Relaxed structures: I4/mmm In(001) on Cmcm Y3Ge4(001)

12 cells of In(001) on 6 of Y3Ge4(001), with [3-20] along [1-10]; the film is strained by +3.5% and −4.5% in the plane and +1.1% along its normal. The learned potential PET-MAD placed the film on the substrate, for up to three pairs of terminations. DFT then relaxed up to 6 Å on each side of the interface, with the rest of the substrate held and the rest of the film rigid, and the same atoms of each slab alone.

The interface (Ge48In60Y36), relaxed in r2SCAN+rVV10:
144
Lattice="-4.0664 10.6334 0 -12.1992 0 0 0 0 38.4" pbc="T T F"
Ge -10.165 4.736 7.016
Ge -6.098 4.736 7.016
Ge -2.032 4.736 7.016
Ge -12.198 10.053 7.016
Ge -8.132 10.053 7.016
Ge -4.065 10.053 7.016
Y -10.165 1.754 8.117
Y -6.099 1.754 8.117
Y -2.033 1.754 8.117
Y -12.199 7.071 8.117
Y -8.132 7.071 8.117
Y -4.066 7.071 8.117
Ge -12.204 4.052 8.355
Ge -8.137 4.052 8.355
Ge -4.071 4.052 8.355
Ge -14.237 9.369 8.355
Ge -10.171 9.369 8.355
Ge -6.104 9.369 8.355
Ge -12.196 2.366 10.278
Ge -8.13 2.366 10.278
Ge -4.063 2.366 10.278
Ge -14.229 7.683 10.278
Ge -10.163 7.683 10.278
Ge -6.097 7.683 10.278
Y -10.167 4.817 10.376
Y -6.101 4.817 10.376
Y -2.034 4.817 10.376
Y -12.2 10.134 10.376
Y -8.134 10.134 10.376
Y -4.068 10.134 10.376
Ge -12.199 4.041 12.329
Ge -8.133 4.041 12.329
Ge -4.066 4.041 12.329
Ge -14.232 9.358 12.329
Ge -10.166 9.358 12.329
Ge -6.1 9.358 12.329
Y -10.166 1.802 12.504
Y -6.1 1.802 12.504
Y -2.033 1.802 12.504
Y -12.199 7.119 12.504
Y -8.133 7.119 12.504
Y -4.066 7.119 12.504
Ge -8.133 0 13.877
Ge -4.066 0 13.877
Ge 0 0 13.877
Ge -10.166 5.317 13.877
Ge -6.1 5.317 13.877
Ge -2.033 5.317 13.877
Y -12.194 3.5 15.25
Y -4.067 3.505 15.249
Y -14.229 8.82 15.248
Y -8.125 3.505 15.255
Y -10.17 8.818 15.254
Y -6.088 8.813 15.252
Ge -10.167 1.262 15.414
Ge -6.111 1.264 15.408
Ge -2.033 1.259 15.402
Ge -12.202 6.581 15.413
Ge -8.135 6.573 15.409
Ge -4.068 6.582 15.42
Y -12.189 0.476 17.408
Y -8.128 0.493 17.421
Y -4.074 0.487 17.392
Ge -10.145 2.92 17.438
Ge -6.098 2.927 17.427
Ge -2.041 2.92 17.411
Y -14.23 5.809 17.408
Y -10.177 5.802 17.424
Y -6.086 5.807 17.426
Ge -8.123 8.24 17.414
Ge -12.229 8.253 17.438
Ge -4.046 8.234 17.454
Ge -10.191 1.226 19.388
Ge -2.021 1.221 19.369
Ge -6.086 1.271 19.445
Ge -12.219 6.578 19.432
Ge -8.145 6.576 19.393
Ge -4.041 6.567 19.431
Y -12.213 3.472 19.522
Y -4.047 3.492 19.527
Y -10.164 8.842 19.468
Y -8.102 3.482 19.593
Y -6.097 8.789 19.556
Y -14.231 8.78 19.684
In -10.196 5.532 21.045
In -8.095 0.325 21.101
In -4.066 0.294 21.108
In -14.225 5.526 21.125
In -6.123 5.6 21.058
In -12.2 0.188 21.183
In -10.209 2.627 21.945
In -1.955 2.404 22.038
In -8.381 8.027 21.97
In -11.783 8.055 22.091
In -5.629 2.862 22.271
In -4.496 7.873 22.264
In -8.126 4.721 23.465
In -14.225 10.085 23.645
In -14.135 7.074 23.709
In -7.854 1.609 23.914
In -11.108 5.684 24.049
In -4.926 5.377 24.218
In -5.374 10.295 24.159
In -4.143 1.125 24.289
In -10.341 9.336 24.445
In -11.43 2.26 24.548
In -1.987 4.038 24.484
In -7.373 7.6 24.616
In -6.424 0.864 26.728
In -1.68 1.75 26.728
In -9.135 2.636 26.728
In -4.391 3.522 26.728
In -11.846 4.408 26.728
In -7.102 5.294 26.728
In -14.557 6.18 26.728
In -9.812 7.066 26.728
In -5.068 7.953 26.728
In -12.523 8.839 26.728
In -7.779 9.725 26.728
In -15.234 10.611 26.728
In -8.797 0.415 29.076
In -4.053 1.301 29.076
In -11.508 2.187 29.076
In -6.764 3.073 29.076
In -2.02 3.959 29.076
In -9.475 4.846 29.076
In -4.731 5.732 29.076
In -12.186 6.618 29.076
In -7.442 7.504 29.076
In -14.897 8.39 29.076
In -10.153 9.276 29.076
In -5.409 10.162 29.076
In -6.426 0.86 31.457
In -1.682 1.746 31.457
In -9.137 2.632 31.457
In -4.393 3.518 31.457
In -11.848 4.405 31.457
In -7.104 5.291 31.457
In -14.559 6.177 31.457
In -9.815 7.063 31.457
In -5.071 7.949 31.457
In -12.526 8.835 31.457
In -7.782 9.721 31.457
In -15.237 10.607 31.457

The strained slab of I4/mmm In(001) alone (In60), relaxed in r2SCAN+rVV10:
60
Lattice="-4.0664 10.6334 0 -12.1992 0 0 0 0 23.04" pbc="T T F"
In -6.583 0.878 6.803
In -1.801 1.787 6.818
In -9.287 2.653 6.799
In -4.509 3.563 6.794
In -11.978 4.448 6.796
In -7.239 5.314 6.802
In -2.499 6.218 6.797
In -9.949 7.097 6.809
In -5.219 7.977 6.793
In -12.683 8.852 6.795
In -7.925 9.761 6.79
In -15.397 10.632 6.781
In -8.943 0.434 9.175
In -4.184 1.334 9.173
In -11.628 2.223 9.189
In -6.891 3.095 9.177
In -2.146 4 9.184
In -9.595 4.873 9.181
In -4.866 5.763 9.181
In -12.308 6.647 9.183
In -7.566 7.539 9.182
In -15.03 8.42 9.181
In -10.291 9.307 9.181
In -5.542 10.191 9.18
In -6.474 0.882 11.529
In -1.73 1.768 11.529
In -9.185 2.654 11.529
In -4.441 3.54 11.529
In -11.896 4.426 11.529
In -7.152 5.312 11.529
In -2.408 6.198 11.529
In -9.863 7.085 11.529
In -5.119 7.971 11.529
In -12.574 8.857 11.529
In -7.83 9.743 11.529
In -15.284 10.629 11.529
In -8.848 0.433 13.878
In -4.104 1.319 13.878
In -11.559 2.205 13.878
In -6.814 3.091 13.878
In -2.07 3.977 13.878
In -9.525 4.864 13.878
In -4.781 5.75 13.878
In -12.236 6.636 13.878
In -7.492 7.522 13.878
In -14.947 8.408 13.878
In -10.203 9.294 13.878
In -5.459 10.18 13.878
In -6.476 0.878 16.259
In -1.732 1.764 16.259
In -9.187 2.65 16.259
In -4.443 3.537 16.259
In -11.898 4.423 16.259
In -7.154 5.309 16.259
In -2.41 6.195 16.259
In -9.865 7.081 16.259
In -5.121 7.967 16.259
In -12.576 8.853 16.259
In -7.832 9.739 16.259
In -15.287 10.625 16.259

The interface (Ge48In60Y36), relaxed in r2SCAN+rVV10:
144
Lattice="-4.0664 10.6334 0 -12.1992 0 0 0 0 38.4" pbc="T T F"
Ge -12.198 2.484 7.144
Ge -8.132 2.484 7.144
Ge -4.065 2.484 7.144
Ge -14.231 7.801 7.144
Ge -10.165 7.801 7.144
Ge -6.098 7.801 7.144
Y -10.166 4.714 7.21
Y -6.099 4.714 7.21
Y -2.033 4.714 7.21
Y -12.199 10.031 7.21
Y -8.132 10.031 7.21
Y -4.066 10.031 7.21
Ge -12.201 3.986 9.198
Ge -8.134 3.986 9.198
Ge -4.068 3.986 9.198
Ge -14.234 9.303 9.198
Ge -10.168 9.303 9.198
Ge -6.101 9.303 9.198
Y -10.165 1.742 9.366
Y -6.099 1.742 9.366
Y -2.033 1.742 9.366
Y -12.199 7.059 9.366
Y -8.132 7.059 9.366
Y -4.066 7.059 9.366
Ge -10.166 5.274 10.718
Ge -6.1 5.274 10.718
Ge -2.033 5.274 10.718
Ge -12.199 10.59 10.718
Ge -8.133 10.59 10.718
Ge -4.066 10.59 10.718
Y -12.199 3.515 12.129
Y -8.133 3.515 12.129
Y -4.066 3.515 12.129
Y -14.232 8.832 12.129
Y -10.166 8.832 12.129
Y -6.1 8.832 12.129
Ge -10.166 1.276 12.304
Ge -6.1 1.276 12.304
Ge -2.033 1.276 12.304
Ge -12.199 6.592 12.304
Ge -8.133 6.592 12.304
Ge -4.066 6.592 12.304
Y -12.199 0.484 14.308
Y -8.133 0.484 14.308
Y -4.066 0.484 14.308
Ge -10.166 2.901 14.308
Ge -6.1 2.901 14.308
Ge -2.033 2.901 14.308
Y -14.232 5.801 14.308
Y -10.166 5.801 14.308
Y -6.1 5.801 14.308
Ge -12.199 8.218 14.308
Ge -8.133 8.218 14.308
Ge -4.066 8.218 14.308
Ge -10.162 1.302 16.308
Ge -6.091 1.296 16.305
Ge -2.04 1.302 16.314
Ge -12.196 6.618 16.315
Ge -8.133 6.624 16.319
Ge -4.066 6.621 16.299
Y -12.195 3.545 16.494
Y -8.133 3.546 16.476
Y -4.063 3.548 16.5
Y -14.234 8.867 16.5
Y -10.165 8.862 16.512
Y -6.097 8.868 16.512
Ge -12.196 0.173 17.619
Ge -8.133 0.164 17.617
Ge -14.229 5.462 17.631
Ge -10.165 5.482 17.645
Ge -6.12 5.472 17.625
Ge -4.062 0.13 17.66
Y -6.096 1.63 19.249
Y -10.158 1.644 19.264
Y -2.037 1.61 19.288
Y -12.216 6.933 19.304
Y -4.061 6.92 19.253
Y -8.127 6.965 19.308
Ge -4.043 3.838 19.446
Ge -12.198 3.915 19.413
Ge -8.126 3.943 19.381
Ge -14.194 9.183 19.444
Ge -10.19 9.18 19.463
Ge -6.09 9.17 19.475
In -2.042 4.71 21.046
In -6.083 4.772 20.977
In -8.133 10.047 21.02
In -4.034 10.095 20.961
In -12.195 10.153 21.001
In -10.17 4.709 21.059
In -12.249 2.248 21.838
In -8.055 2.403 21.826
In -4.43 2.202 22.023
In -14.494 7.534 21.96
In -5.553 7.465 22.042
In -10.229 7.572 21.988
In -1.961 0.19 23.574
In -7.805 7.797 23.748
In -12.309 8.869 23.75
In -2.247 3.335 23.826
In -8.803 4.988 23.847
In -12.396 5.75 23.83
In -15.15 10.136 23.889
In -5.723 4.181 24.051
In -9.137 10.509 24.111
In -10.805 2.791 24.255
In -7.777 1.357 24.453
In -3.753 6.652 24.451
In -2.632 0.008 26.564
In -10.087 0.894 26.564
In -5.343 1.78 26.564
In -12.798 2.666 26.564
In -8.054 3.553 26.564
In -3.31 4.439 26.564
In -10.765 5.325 26.564
In -6.021 6.211 26.564
In -13.476 7.097 26.564
In -8.732 7.983 26.564
In -3.988 8.869 26.564
In -11.443 9.755 26.564
In -0.262 0.445 28.912
In -7.717 1.331 28.912
In -2.973 2.218 28.912
In -10.428 3.104 28.912
In -5.684 3.99 28.912
In -13.139 4.876 28.912
In -8.395 5.762 28.912
In -3.65 6.648 28.912
In -11.105 7.534 28.912
In -6.361 8.421 28.912
In -13.816 9.307 28.912
In -9.072 10.193 28.912
In -2.634 0.004 31.293
In -10.09 0.891 31.293
In -5.346 1.777 31.293
In -12.8 2.663 31.293
In -8.056 3.549 31.293
In -3.312 4.435 31.293
In -10.767 5.321 31.293
In -6.023 6.207 31.293
In -13.478 7.094 31.293
In -8.734 7.98 31.293
In -3.99 8.866 31.293
In -11.445 9.752 31.293

The interface (Ge48In60Y36), relaxed in r2SCAN+rVV10:
144
Lattice="-4.0664 10.6334 0 -12.1992 0 0 0 0 38.4" pbc="T T F"
Y -10.164 1.813 7.234
Y -6.098 1.813 7.234
Y -2.031 1.813 7.234
Ge -12.202 3.953 7.241
Ge -8.136 3.953 7.241
Ge -4.069 3.953 7.241
Y -12.197 7.129 7.234
Y -8.131 7.129 7.234
Y -4.065 7.129 7.234
Ge -14.235 9.269 7.241
Ge -10.169 9.269 7.241
Ge -6.103 9.269 7.241
Ge -12.197 2.357 9.265
Ge -8.131 2.357 9.265
Ge -4.064 2.357 9.265
Y -10.166 4.748 9.294
Y -6.099 4.748 9.294
Y -2.033 4.748 9.294
Ge -14.23 7.674 9.265
Ge -10.164 7.674 9.265
Ge -6.098 7.674 9.265
Y -12.199 10.065 9.294
Y -8.133 10.065 9.294
Y -4.066 10.065 9.294
Ge -12.2 4.021 11.324
Ge -8.134 4.021 11.324
Ge -4.067 4.021 11.324
Ge -14.233 9.338 11.324
Ge -10.167 9.338 11.324
Ge -6.1 9.338 11.324
Y -10.165 1.777 11.471
Y -6.099 1.777 11.471
Y -2.033 1.777 11.471
Y -12.199 7.094 11.471
Y -8.132 7.094 11.471
Y -4.066 7.094 11.471
Ge -8.133 0 12.854
Ge -4.066 0 12.854
Ge 0 0 12.854
Ge -10.166 5.317 12.854
Ge -6.1 5.317 12.854
Ge -2.033 5.317 12.854
Y -12.199 3.515 14.228
Y -8.133 3.515 14.228
Y -4.066 3.515 14.228
Y -14.232 8.832 14.228
Y -10.166 8.832 14.228
Y -6.1 8.832 14.228
Ge -10.166 1.276 14.402
Ge -6.1 1.276 14.402
Ge -2.033 1.276 14.402
Ge -12.199 6.592 14.402
Ge -8.133 6.592 14.402
Ge -4.066 6.592 14.402
Y -12.223 0.462 16.352
Y -8.124 0.469 16.352
Y -4.076 0.475 16.393
Ge -10.174 2.945 16.368
Ge -6.121 2.917 16.417
Ge -2.052 2.914 16.393
Y -14.235 5.808 16.383
Y -10.153 5.82 16.372
Y -6.102 5.812 16.4
Ge -12.182 8.229 16.41
Ge -4.084 8.208 16.425
Ge -8.139 8.23 16.468
Ge -10.173 1.308 18.282
Ge -6.13 1.288 18.399
Ge -2.045 1.342 18.379
Ge -12.189 6.627 18.416
Ge -4.045 6.637 18.447
Ge -8.122 6.612 18.475
Y -12.193 3.498 18.581
Y -8.142 3.483 18.632
Y -4.083 3.524 18.622
Y -14.251 8.849 18.606
Y -10.179 8.822 18.745
Y -6.094 8.835 18.761
Ge -8.165 0.225 19.64
Ge -12.203 0.337 19.588
Ge -10.152 5.468 19.574
Ge -4.034 0.359 19.699
Ge -14.205 5.457 19.656
Ge -6.097 5.509 19.662
In -9.935 1.872 21.209
In -5.41 2.27 21.418
In -13.186 7.459 21.408
In -8.184 8.615 21.476
In -2.012 0.583 21.777
In -12.618 3.447 21.76
In -7.906 4.312 21.804
In -3.642 4.769 21.817
In -5.537 7.211 21.787
In -15.47 9.387 21.791
In -10.421 6.502 22.029
In -10.876 10.119 21.967
In -4.512 0.252 24.004
In -11.971 1.138 24.043
In -7.428 1.96 24.017
In -2.628 2.816 24.034
In -12.871 5.526 24.012
In -7.943 6.534 23.998
In -13.374 9.998 24.013
In -10.122 3.812 24.066
In -3.24 7.228 24.107
In -5.516 4.564 24.187
In -5.947 9.118 24.195
In -10.734 8.24 24.398
In -2.297 0.665 26.474
In -9.752 1.551 26.474
In -5.008 2.437 26.474
In -12.463 3.323 26.474
In -7.719 4.209 26.474
In -2.975 5.095 26.474
In -10.43 5.982 26.474
In -5.685 6.868 26.474
In -13.14 7.754 26.474
In -8.396 8.64 26.474
In -3.652 9.526 26.474
In -11.107 10.412 26.474
In -4.67 0.216 28.822
In -12.126 1.102 28.822
In -7.381 1.988 28.822
In -2.637 2.874 28.822
In -10.092 3.76 28.822
In -5.348 4.647 28.822
In -12.803 5.533 28.822
In -8.059 6.419 28.822
In -3.315 7.305 28.822
In -10.77 8.191 28.822
In -6.026 9.077 28.822
In -13.481 9.963 28.822
In -2.299 0.661 31.203
In -9.754 1.547 31.203
In -5.01 2.433 31.203
In -12.465 3.32 31.203
In -7.721 4.206 31.203
In -2.977 5.092 31.203
In -10.432 5.978 31.203
In -5.688 6.864 31.203
In -13.143 7.75 31.203
In -8.399 8.636 31.203
In -3.655 9.523 31.203
In -11.11 10.409 31.203
